Relaxed structures from a DFT study of these cases:
- (cyclopentadienyl)tris(dimethylamido)hafnium adsorbed on a full inhibitor layer of hexanethiol (bound by HexSH + OH* → C6H13S* + H2O; 4.2 per nm²) on amorphous HfO2 with 6.7 OH per nm²
- the reaction [C6H13S]* + HfCp(NMe2)3 → NMe2* + [C6H13S]Hf(C5H5)(NMe2)2 (HfCp(NMe2)3 = (cyclopentadienyl)tris(dimethylamido)hafnium) at a full inhibitor layer of hexanethiol (bound by HexSH + OH* → C6H13S* + H2O; 4.2 per nm²) on amorphous HfO2 with 6.7 OH per nm²
- the reaction O-H* + HfCp(NMe2)3 → O-Hf(C5H5)(NMe2)2* + HNMe2 (HfCp(NMe2)3 = (cyclopentadienyl)tris(dimethylamido)hafnium) at a full inhibitor layer of hexanethiol (bound by HexSH + OH* → C6H13S* + H2O; 4.2 per nm²) on amorphous HfO2 with 6.7 OH per nm²
- (cyclopentadienyl)tris(dimethylamido)hafnium adsorbed on a full inhibitor layer of hexanethiol (bound by HexSH + OH* → C6H13S* + H2O; 4.2 per nm²), less one molecule per cell, on amorphous HfO2 with 6.7 OH per nm²
- the reaction [C6H13S]* + HfCp(NMe2)3 → NMe2* + [C6H13S]Hf(C5H5)(NMe2)2 (HfCp(NMe2)3 = (cyclopentadienyl)tris(dimethylamido)hafnium) at a full inhibitor layer of hexanethiol (bound by HexSH + OH* → C6H13S* + H2O; 4.2 per nm²), less one molecule per cell, on amorphous HfO2 with 6.7 OH per nm²
- the reaction O-H* + HfCp(NMe2)3 → O-Hf(C5H5)(NMe2)2* + HNMe2 (HfCp(NMe2)3 = (cyclopentadienyl)tris(dimethylamido)hafnium) at a full inhibitor layer of hexanethiol (bound by HexSH + OH* → C6H13S* + H2O; 4.2 per nm²), less one molecule per cell, on amorphous HfO2 with 6.7 OH per nm²

They can include metastable forms and reference structures, such as a clean host or a free molecule. Learned potentials proposed many of the starting structures, and made any amorphous part.

A slab (C24H62Hf28O59S4), relaxed in r2SCAN+rVV10 with the first 49 atoms held:
177
Lattice="11.0452 0 0 -0.3012 10.8186 0 0 0 32.5" pbc="T T F"
H 3.936 6.808 6
O 4.147 7.473 6.655
H 0.503 1.544 7.021
H 2.618 3.776 7.005
O 1.034 0.885 7.479
O 1.971 3.436 7.627
H 6.892 8.544 7.691
O 1.544 9.102 7.869
O 9.528 8.735 8.066
Hf 3.057 7.979 8.209
H 4.377 10.627 8.22
O 2.018 6.307 8.3
O 4.565 9.685 8.312
O 6.901 8.257 8.61
Hf -0.088 9.996 8.559
O 10.165 4.413 8.75
Hf 2.333 1.742 8.914
O 4.261 1.958 8.916
Hf 1.026 4.792 8.981
H 6.879 6.044 8.958
O 9.872 0.572 9.287
O 6.962 5.309 9.578
O 7.571 2.533 9.751
Hf 8.725 8.243 9.782
O 1.72 0.124 9.932
Hf 5.617 9.168 10.042
O 1.548 3.061 10.13
Hf 8.717 4.309 10.109
O 3.958 7.954 10.117
Hf 5.618 2.347 10.356
O 9.403 6.454 10.389
O 10.53 9.066 10.431
O 5.564 0.263 10.567
Hf 8.797 1.012 10.78
O 7.66 9.826 10.836
O 0.983 5.385 10.872
O 5.046 4.194 10.951
O 6.887 7.56 10.973
O 9.74 2.813 11.216
Hf 6.206 5.764 11.69
O 1.466 8.172 11.661
Hf 0.733 10.249 11.7
Hf -0.152 6.857 11.828
Hf 0.517 3.438 11.92
O 7.726 4.499 11.956
O 4.279 2.079 12.061
O 6.846 1.814 12.203
Hf 3.387 7.977 12.179
O 5.192 9.052 12.168
O 9.966 0.188 12.262
O 1.004 1.499 12.358
O 4.178 6.151 12.361
O 10.279 5.03 12.605
O 2.802 10.185 12.59
Hf 5.132 0.316 12.682
Hf 7.377 8.717 12.736
Hf 4.022 3.962 12.804
O 9.396 8.116 12.799
O 2.037 4.132 13.187
O 6.816 6.873 13.397
O 6.661 10.449 13.546
Hf 7.381 3.183 13.595
O 5.774 4.39 13.614
O 0.425 9.896 13.712
O 0.4 6.842 13.904
Hf 10.775 1.071 13.994
O 8.837 1.795 14.289
O -0.029 3.14 14.259
O 3.042 8.065 14.267
O 3.785 2.766 14.532
O 4.423 0.153 14.644
Hf 10.28 5.123 14.587
Hf 10.132 8.612 14.743
Hf 2.227 10.084 14.743
O 8.278 4.743 14.809
O 7.896 8.705 14.917
O 6.46 1.924 15.038
O 1.57 1.164 15.058
Hf 1.93 3.315 15.146
Hf 7.874 0.259 15.164
H 4.881 7.519 15.175
Hf 7.507 6.663 15.265
O 3.299 5.214 15.414
Hf 1.884 6.82 15.406
O 9.573 10.535 15.353
O 9.522 6.83 15.597
O 5.472 7.088 15.821
O 0.912 8.592 15.824
O 0.818 5.02 15.851
Hf 4.627 1.707 15.995
H 6.325 3.594 16.681
O 5.366 3.606 16.788
O 2.877 2.7 16.945
Hf 4.536 5.534 16.905
H 8.312 3.996 17.13
O 2.995 7.035 17.173
S 3.087 10.433 17.211
S 6.747 0.503 17.439
H 1.117 0.358 17.453
H 3.051 7.881 17.642
H 5.634 9.07 17.65
S 7.071 5.981 17.731
H 2.987 3.25 17.751
C 8.058 4.476 18.081
C 1.869 0.002 18.161
H 0.92 8.78 18.231
H 10.005 5.385 18.276
H 7.255 9.249 18.336
C 6.261 9.701 18.282
H 10.246 2.887 18.467
H 7.418 3.795 18.645
H 2.11 0.828 18.835
C 9.311 4.785 18.877
C 1.073 9.608 18.929
H 10.033 10.141 18.939
S 3.703 4.921 19.195
H 5.446 3.244 19.255
C 9.982 3.496 19.342
H 0.955 4.22 19.588
H 4.804 7.851 19.629
H 1.843 9.289 19.644
H 4.692 10.349 19.587
H 9.034 5.395 19.741
C 5.652 9.83 19.667
C -0.23 9.888 19.668
H 9.254 2.906 19.914
H 10.182 7.841 19.866
C 5.088 3.989 19.969
H 5.889 4.711 20.145
C 0.18 3.732 20.19
H 4.015 1.505 20.322
H 6.4 7.919 20.332
C 5.443 8.454 20.287
H 6.297 10.447 20.304
H -0.112 10.773 20.305
H 0.591 2.758 20.48
C 10.364 8.707 20.517
H 2.738 2.632 20.745
H 8.309 9.315 20.659
C 3.676 2.198 21.104
H 10.66 5.569 21.166
H 0.134 8.413 21.192
C 4.7 3.309 21.271
C 9.112 8.998 21.335
C -0.07 4.56 21.447
H 8.419 6.951 21.513
H 2.102 10.603 21.47
H 4.093 6.479 21.555
H 3.835 8.981 21.619
H 5.618 2.893 21.707
C 4.816 8.49 21.674
H 1.997 5.103 21.784
H 4.325 4.052 21.983
H 10.14 4.124 22.011
H 9.307 9.852 21.995
H 1.343 1.045 22.064
C 8.653 7.804 22.159
C 2.246 0.473 22.308
C 1.162 4.664 22.336
C 4.652 7.095 22.267
H 5.428 9.111 22.343
C 3.427 1.429 22.395
H 5.641 6.63 22.361
H 4.33 0.868 22.668
H 1.479 3.679 22.689
H 7.757 8.034 22.74
H 9.433 7.483 22.856
H 3.255 2.141 23.213
H 0.972 5.285 23.213
H 2.933 7.492 23.524
H 0.88 9.815 23.5
C 3.946 7.091 23.616
C 1.722 10.504 23.59
H 2.608 9.917 23.844
H 3.864 6.082 24.023
H 4.481 7.704 24.347
H 1.82 0.354 24.43

A slab (C24H62Hf28O59S4), relaxed in r2SCAN+rVV10 with the first 49 atoms held:
177
Lattice="11.0452 0 0 -0.3012 10.8186 0 0 0 32.5" pbc="T T F"
H 3.936 6.808 6
O 4.147 7.473 6.655
H 0.503 1.544 7.021
H 2.618 3.776 7.005
O 1.034 0.885 7.479
O 1.971 3.436 7.627
H 6.892 8.544 7.691
O 1.544 9.102 7.869
O 9.528 8.735 8.066
Hf 3.057 7.979 8.209
H 4.377 10.627 8.22
O 2.018 6.307 8.3
O 4.565 9.685 8.312
O 6.901 8.257 8.61
Hf -0.088 9.996 8.559
O 10.165 4.413 8.75
Hf 2.333 1.742 8.914
O 4.261 1.958 8.916
Hf 1.026 4.792 8.981
H 6.879 6.044 8.958
O 9.872 0.572 9.287
O 6.962 5.309 9.578
O 7.571 2.533 9.751
Hf 8.725 8.243 9.782
O 1.72 0.124 9.932
Hf 5.617 9.168 10.042
O 1.548 3.061 10.13
Hf 8.717 4.309 10.109
O 3.958 7.954 10.117
Hf 5.618 2.347 10.356
O 9.403 6.454 10.389
O 10.53 9.066 10.431
O 5.564 0.263 10.567
Hf 8.797 1.012 10.78
O 7.66 9.826 10.836
O 0.983 5.385 10.872
O 5.046 4.194 10.951
O 6.887 7.56 10.973
O 9.74 2.813 11.216
Hf 6.206 5.764 11.69
O 1.466 8.172 11.661
Hf 0.733 10.249 11.7
Hf -0.152 6.857 11.828
Hf 0.517 3.438 11.92
O 7.726 4.499 11.956
O 4.279 2.079 12.061
O 6.846 1.814 12.203
Hf 3.387 7.977 12.179
O 5.192 9.052 12.168
O 9.964 0.188 12.263
O 1.004 1.499 12.357
O 4.177 6.15 12.358
O 10.279 5.031 12.604
O 2.801 10.185 12.588
Hf 5.133 0.316 12.68
Hf 7.376 8.715 12.739
Hf 4.022 3.962 12.802
O 9.394 8.116 12.8
O 2.038 4.136 13.186
O 6.815 6.871 13.404
O 6.662 10.449 13.544
Hf 7.378 3.183 13.596
O 5.773 4.39 13.614
O 0.423 9.894 13.711
O 0.399 6.845 13.903
Hf 10.773 1.071 13.992
O 8.835 1.797 14.291
O -0.03 3.14 14.256
O 3.042 8.067 14.267
O 3.784 2.768 14.53
O 4.423 0.152 14.638
Hf 10.282 5.125 14.585
Hf 10.132 8.612 14.744
Hf 2.226 10.081 14.737
O 8.28 4.745 14.803
O 7.895 8.704 14.92
O 6.458 1.928 15.045
O 1.571 1.162 15.052
Hf 1.928 3.314 15.142
Hf 7.873 0.258 15.162
H 4.9 7.542 15.224
Hf 7.509 6.659 15.273
O 3.305 5.216 15.429
Hf 1.888 6.821 15.408
O 9.572 10.536 15.353
O 9.522 6.83 15.598
O 0.823 5.022 15.844
O 0.911 8.591 15.826
O 5.489 7.096 15.861
Hf 4.616 1.703 15.993
H 6.29 3.569 16.723
O 5.331 3.593 16.808
O 2.857 2.688 16.942
Hf 4.536 5.535 16.924
H 8.113 3.844 16.996
O 3 7.051 17.171
S 3.078 10.425 17.207
H 1.096 0.323 17.385
S 6.74 0.506 17.43
H 3.062 7.909 17.619
H 2.961 3.253 17.737
S 7.102 5.901 17.742
H 5.632 9.074 17.676
H 9.999 5.242 17.927
C 8.04 4.331 17.973
C 1.844 0.015 18.119
H 0.921 8.787 18.316
C 6.247 9.723 18.301
H 9.953 3.564 18.445
H 7.242 9.275 18.38
C 9.436 4.529 18.539
H 7.45 3.698 18.638
H 2.064 0.88 18.747
H 9.99 10.121 18.849
C 1.045 9.668 18.953
S 3.647 4.946 19.197
H 5.3 3.173 19.282
C 10.762 10.009 19.622
H 4.654 10.395 19.562
H 4.801 7.895 19.703
H 1.793 9.413 19.715
C 5.619 9.889 19.672
C 4.977 3.946 19.985
C 9.458 4.952 20
H 0.483 5.567 20.008
H 0.099 0.168 20.112
H 9.03 5.956 20.1
H 5.819 4.621 20.158
H 10.181 8.005 20.156
C 5.419 8.537 20.344
H 6.248 10.537 20.294
H 3.72 1.546 20.377
H 6.384 8.023 20.434
H 0.224 3.901 20.462
H 8.807 4.282 20.577
C 10.863 4.914 20.585
C 10.319 8.976 20.648
H 8.244 9.513 20.619
H 2.524 2.767 20.784
C 3.434 2.275 21.148
C 4.538 3.311 21.294
H 0.074 8.832 21.386
C 9.036 9.38 21.364
H 3.767 9.079 21.615
H 1.771 10.739 21.552
H 5.421 2.833 21.738
H 4.123 6.593 21.729
C 4.767 8.634 21.716
H 9.184 10.364 21.825
H 4.22 4.09 21.995
H 8.395 7.399 21.983
H 1.048 1.228 22.108
C -0.124 5.299 22.057
H 2.017 5.618 22.091
H 10.632 6.349 22.167
C 1.929 0.631 22.373
C 4.653 7.278 22.4
C 8.585 8.383 22.421
H 5.341 9.322 22.351
C 3.142 1.546 22.453
H 5.659 6.86 22.53
H 1.523 4.018 22.628
H 10.175 4.719 22.614
H 4.022 0.958 22.745
C 1.256 5.077 22.658
H 7.666 8.709 22.913
H 9.348 8.256 23.193
H 2.99 2.28 23.254
H 2.92 7.707 23.627
H 0.498 10.036 23.583
H 1.305 5.407 23.697
C 3.945 7.346 23.745
C 1.367 10.692 23.667
H 2.227 10.075 23.936
H 3.895 6.367 24.224
H 4.46 8.028 24.427
H 1.486 0.563 24.495

A slab (C35H85Hf29N3O59S4), relaxed in r2SCAN+rVV10 with the first 49 atoms held:
215
Lattice="11.0452 0 0 -0.3012 10.8186 0 0 0 35" pbc="T T F"
H 3.936 6.808 6
O 4.147 7.473 6.655
H 0.503 1.544 7.021
H 2.618 3.776 7.005
O 1.034 0.885 7.479
O 1.971 3.436 7.627
H 6.892 8.544 7.691
O 1.544 9.102 7.869
O 9.528 8.735 8.066
Hf 3.057 7.979 8.209
H 4.377 10.627 8.22
O 2.018 6.307 8.3
O 4.565 9.685 8.311
O 6.901 8.257 8.61
Hf -0.088 9.996 8.559
O 10.165 4.413 8.75
Hf 2.333 1.742 8.914
O 4.261 1.958 8.916
Hf 1.026 4.792 8.981
H 6.879 6.044 8.958
O 9.872 0.572 9.287
O 6.962 5.309 9.578
O 7.571 2.533 9.751
Hf 8.725 8.243 9.782
O 1.72 0.124 9.932
Hf 5.617 9.168 10.042
O 1.548 3.061 10.13
Hf 8.717 4.309 10.109
O 3.958 7.954 10.117
Hf 5.618 2.347 10.356
O 9.403 6.454 10.389
O 10.53 9.066 10.431
O 5.564 0.263 10.567
Hf 8.797 1.012 10.78
O 7.66 9.826 10.836
O 0.983 5.385 10.872
O 5.046 4.194 10.951
O 6.887 7.56 10.973
O 9.74 2.813 11.216
Hf 6.206 5.764 11.69
O 1.466 8.172 11.661
Hf 0.733 10.249 11.7
Hf -0.152 6.857 11.828
Hf 0.517 3.438 11.92
O 7.726 4.499 11.956
O 4.279 2.079 12.061
O 6.846 1.814 12.203
Hf 3.387 7.977 12.179
O 5.192 9.052 12.168
O 9.975 0.176 12.236
O 1.009 1.498 12.364
O 4.149 6.142 12.361
O 10.29 5.039 12.613
O 2.818 10.183 12.598
Hf 5.141 0.323 12.681
Hf 4.018 3.963 12.758
O 9.376 8.114 12.773
Hf 7.35 8.684 12.765
O 2.045 4.106 13.175
O 6.771 6.853 13.422
Hf 7.387 3.209 13.602
O 5.77 4.404 13.573
O 6.634 10.434 13.582
O 0.418 9.884 13.706
O 0.4 6.893 13.906
Hf 10.716 1.042 13.96
O -0.071 3.119 14.238
O 8.81 1.785 14.26
O 3.041 8.081 14.296
O 4.391 0.35 14.62
O 3.815 2.991 14.613
Hf 10.366 5.144 14.579
Hf 10.097 8.593 14.713
Hf 2.255 10.135 14.72
O 8.338 4.721 14.785
O 7.899 8.634 14.898
O 1.511 1.121 15.042
O 6.473 2.016 15.092
Hf 1.874 3.16 15.098
Hf 7.829 0.281 15.174
Hf 7.505 6.585 15.301
O 9.518 10.529 15.315
Hf 1.895 6.992 15.544
O 9.556 6.804 15.575
O 1.093 5.021 15.666
H 4.928 7.312 15.663
O 0.907 8.671 15.862
Hf 4.662 1.867 16.078
O 5.609 6.821 16.146
H 6.235 3.811 16.784
O 2.799 2.675 16.874
O 3.141 6.466 16.96
O 5.327 3.67 17.08
S 3.223 10.418 17.124
H 10.21 5.12 17.192
S 6.731 0.154 17.448
H 8.123 3.617 17.368
H 10.197 9.374 17.419
H -0.133 6.952 17.531
H 8.621 1.73 17.635
H 2.835 3.265 17.714
S 7.442 5.856 17.819
H 8.85 8.275 17.792
H 0.976 10.058 17.773
H 10.383 3.525 17.898
Hf 4.701 5.705 17.922
C 8.431 4.35 18.117
C 9.943 4.518 18.063
H 1.807 0.867 18.201
C 9.806 8.665 18.15
C 1.784 10.629 18.228
H 8.955 0.154 18.332
C 8.197 0.935 18.259
C 10.77 7.53 18.448
H 0.711 7.913 18.724
H 8.139 3.978 19.097
H 9.594 9.235 19.055
H 0.633 5.032 19.203
H 3.343 1.71 19.284
C 10.594 5.132 19.301
H 4.968 2.358 19.365
S 3.24 4.08 19.363
C 10.232 6.597 19.53
O 4.852 6.717 19.521
H 9.149 6.706 19.54
H 6.643 8.154 19.503
H 5.428 10.102 19.451
C 7.875 1.474 19.647
H 7.257 2.372 19.568
H 2.287 9.081 19.637
C 2.041 10.147 19.648
H 9.845 2.338 19.804
C 3.964 2.446 19.79
H 2.441 6.731 20.039
H 2.914 10.657 20.061
H 7.263 0.75 20.183
H 10.313 4.539 20.18
H -0.01 9.807 20.173
H 0.829 0.634 20.427
C 9.166 1.733 20.417
N 6.493 8.53 20.437
H 4.437 9.031 20.416
C 5.411 9.531 20.379
H 8.127 9.894 20.42
H 9.675 0.772 20.547
H 5.849 4.113 20.524
H 8.015 5.673 20.478
H 10.585 6.911 20.516
C 0.831 10.405 20.538
H 8.491 8.259 20.99
C 7.741 9.049 20.99
C 2.136 6.61 21.079
H 1.621 5.642 21.169
H 5.494 10.19 21.24
C 3.995 2.148 21.294
C 7.386 5.498 21.332
H 1.39 7.385 21.313
H 4.118 1.064 21.412
C 6.25 4.667 21.358
Hf 5.282 6.928 21.584
H 1.867 2.127 21.658
H 4.886 2.587 21.742
H 8.612 3.406 21.667
C 8.996 2.389 21.783
H 2.63 3.672 21.935
N 3.266 6.699 21.965
H 7.562 9.367 22.015
C 1.042 10.095 22.012
C 2.766 2.595 22.077
H 1.455 9.089 22.121
H 9.989 2.495 22.24
H 7.058 1.637 22.359
H 10.055 9.518 22.39
H 1.791 10.774 22.43
C 7.528 6.092 22.6
H 3.496 9.157 22.58
H 10.694 0.382 22.737
C 8.085 1.629 22.741
C 5.682 4.747 22.655
H 8.392 0.577 22.78
C -0.241 10.19 22.827
H 8.315 6.77 22.891
H 4.785 4.258 22.994
N 5.361 8.37 23.149
H 4.623 10.364 23.232
C 2.817 6.49 23.328
C 4.277 9.318 23.318
C 6.475 5.628 23.42
H 2.373 5.489 23.456
C 2.851 2.292 23.57
H 2.04 7.217 23.614
H 3.124 1.242 23.735
H 0.768 1.926 23.93
H 3.663 2.875 24.023
H 3.641 6.595 24.037
C 8.11 2.219 24.144
H 7.819 3.271 24.124
H 1.221 3.61 24.055
H 7.224 8.048 24.113
H 6.68 9.727 24.107
C 6.339 8.678 24.171
C 1.551 2.595 24.305
H 3.818 9.232 24.318
C -0.041 9.842 24.295
H 6.291 5.91 24.444
H 0.3 8.81 24.409
H 9.115 2.158 24.571
H 7.428 1.692 24.814
H 0.714 10.488 24.75
H 10.08 9.956 24.866
H 5.913 8.565 25.183
C 1.674 2.452 25.815
H 2.019 1.452 26.089
H 2.396 3.168 26.215
H 0.72 2.625 26.316

A slab (C33H78Hf29N2O59S4), relaxed in r2SCAN+rVV10 with the first 49 atoms held:
205
Lattice="11.0452 0 0 -0.3012 10.8186 0 0 0 35" pbc="T T F"
H 3.936 6.808 6
O 4.147 7.473 6.655
H 0.503 1.544 7.021
H 2.618 3.776 7.005
O 1.034 0.885 7.479
O 1.971 3.436 7.627
H 6.892 8.544 7.691
O 1.544 9.102 7.869
O 9.528 8.735 8.066
Hf 3.057 7.979 8.209
H 4.377 10.627 8.22
O 2.018 6.307 8.3
O 4.565 9.685 8.311
O 6.901 8.257 8.61
Hf -0.088 9.996 8.559
O 10.165 4.413 8.75
Hf 2.333 1.742 8.914
O 4.261 1.958 8.916
Hf 1.026 4.792 8.981
H 6.879 6.044 8.958
O 9.872 0.572 9.287
O 6.962 5.309 9.578
O 7.571 2.533 9.751
Hf 8.725 8.243 9.782
O 1.72 0.124 9.932
Hf 5.617 9.168 10.042
O 1.548 3.061 10.13
Hf 8.717 4.309 10.109
O 3.958 7.954 10.117
Hf 5.618 2.347 10.356
O 9.403 6.454 10.389
O 10.53 9.066 10.431
O 5.564 0.263 10.567
Hf 8.797 1.012 10.78
O 7.66 9.826 10.836
O 0.983 5.385 10.872
O 5.046 4.194 10.951
O 6.887 7.56 10.973
O 9.74 2.813 11.216
Hf 6.206 5.764 11.69
O 1.466 8.172 11.661
Hf 0.733 10.249 11.7
Hf -0.152 6.857 11.828
Hf 0.517 3.438 11.92
O 7.726 4.499 11.956
O 4.279 2.079 12.061
O 6.846 1.814 12.203
Hf 3.387 7.977 12.179
O 5.192 9.052 12.168
O 9.968 0.177 12.242
O 1.005 1.497 12.367
O 4.149 6.14 12.369
O 10.288 5.036 12.607
O 2.816 10.187 12.588
Hf 5.145 0.321 12.677
Hf 4.019 3.959 12.767
O 9.381 8.115 12.776
Hf 7.355 8.688 12.763
O 2.043 4.105 13.191
O 6.783 6.854 13.417
Hf 7.389 3.201 13.605
O 5.771 4.394 13.578
O 6.633 10.434 13.592
O 0.419 9.891 13.711
O 0.408 6.884 13.894
Hf 10.71 1.044 13.968
O -0.074 3.117 14.235
O 8.803 1.775 14.277
O 3.028 8.095 14.28
O 4.383 0.366 14.6
O 3.806 2.998 14.641
Hf 10.357 5.136 14.574
Hf 10.101 8.604 14.718
Hf 2.256 10.145 14.713
O 8.339 4.719 14.783
O 7.908 8.643 14.898
O 1.511 1.137 15.06
O 6.472 2.004 15.096
Hf 1.867 3.17 15.116
Hf 7.823 0.26 15.199
Hf 7.527 6.592 15.294
O 9.523 10.527 15.329
Hf 1.871 6.986 15.499
O 9.571 6.809 15.573
H 4.944 7.333 15.591
O 1.057 5.014 15.677
O 0.899 8.663 15.873
Hf 4.68 1.852 16.08
O 5.624 6.856 16.089
O 3.172 6.363 16.814
O 2.799 2.717 16.936
H 6.284 3.734 16.861
O 5.346 3.649 17.076
S 3.289 10.392 17.062
H 8.164 3.634 17.283
H 10.248 5.104 17.264
S 6.698 0.121 17.465
H 8.582 1.73 17.555
H 10.75 6.977 17.597
H 2.861 3.327 17.709
H 10.25 9.444 17.671
Hf 4.753 5.706 17.781
S 7.466 5.863 17.799
H 1.167 9.839 17.922
H 10.377 3.507 17.965
H 9.032 0.104 18.077
C 8.254 0.865 18.144
C 8.421 4.33 18.086
C 9.934 4.501 18.118
H 8.843 8.43 18.061
H 1.893 0.683 18.329
C 1.964 10.473 18.307
C 9.843 8.73 18.391
C 10.731 7.506 18.553
H 0.722 7.791 18.767
H 8.066 3.912 19.029
H 0.575 4.976 19.341
O 4.805 6.863 19.297
H 9.718 9.257 19.341
H 3.188 1.918 19.412
C 10.533 5.098 19.393
H 4.892 2.339 19.547
C 8.046 1.257 19.599
S 3.448 4.296 19.57
C 10.2 6.569 19.633
H 2.831 8.987 19.606
H 7.36 2.11 19.655
H 9.992 2.202 19.706
H 9.122 6.705 19.681
C 2.416 9.998 19.678
H 5.797 9.014 19.777
C 3.895 2.554 19.945
H 3.238 10.622 20.038
H 7.54 0.432 20.099
C 9.358 1.552 20.319
H 10.199 4.504 20.252
H 9.907 0.609 20.426
H 7.668 5.845 20.358
H 0.527 9.261 20.381
H 1.015 0.172 20.531
H 2.072 6.809 20.628
H 10.581 6.872 20.613
C 1.246 10.039 20.655
C 5.773 9.391 20.8
H 5.394 10.426 20.764
H 6.223 3.703 21.029
H 6.816 9.458 21.173
C 7.153 5.705 21.292
Hf 4.804 6.544 21.28
C 3.833 2.257 21.439
H 4.084 1.198 21.578
H 8.735 3.188 21.583
C 6.367 4.582 21.639
H 1.321 5.511 21.556
C 1.878 6.455 21.649
N 4.94 8.572 21.643
H 1.716 1.91 21.692
C 9.166 2.186 21.694
H 2.208 3.585 21.88
H 4.612 2.818 21.954
C 2.499 2.556 22.11
H 1.211 7.186 22.127
C 1.605 9.868 22.121
H 7.265 1.312 22.231
H 10.149 2.329 22.158
C 7.082 6.638 22.348
H 2.219 8.973 22.254
N 3.106 6.288 22.398
H 7.56 7.607 22.374
H 2.231 10.703 22.447
C 8.28 1.378 22.638
H 8.65 0.346 22.691
H 10.777 8.963 22.669
H -0.243 10.705 22.819
C 5.81 4.824 22.915
C 4.874 9.127 22.972
C 0.359 9.804 22.995
H 4.519 10.17 22.952
C 6.252 6.091 23.353
H 5.153 4.165 23.46
H 5.863 9.146 23.469
C 2.563 2.386 23.623
H 4.19 8.555 23.603
C 2.809 6.004 23.779
H 2.99 1.408 23.88
H 0.717 3.447 23.937
H 2.154 5.128 23.885
H 0.563 1.708 24.006
C 8.225 1.985 24.033
H 7.86 3.015 23.991
H 3.257 3.129 24.035
C 1.209 2.539 24.306
H 5.983 6.574 24.28
H 2.281 6.846 24.255
H 3.717 5.82 24.354
H 9.218 2.004 24.49
C 0.666 9.67 24.479
H 7.563 1.42 24.691
H 1.191 8.734 24.685
H 1.308 10.485 24.82
H -0.242 9.683 25.085
C 1.312 2.593 25.823
H 1.905 3.455 26.14
H 1.799 1.697 26.216
H 0.33 2.672 26.292
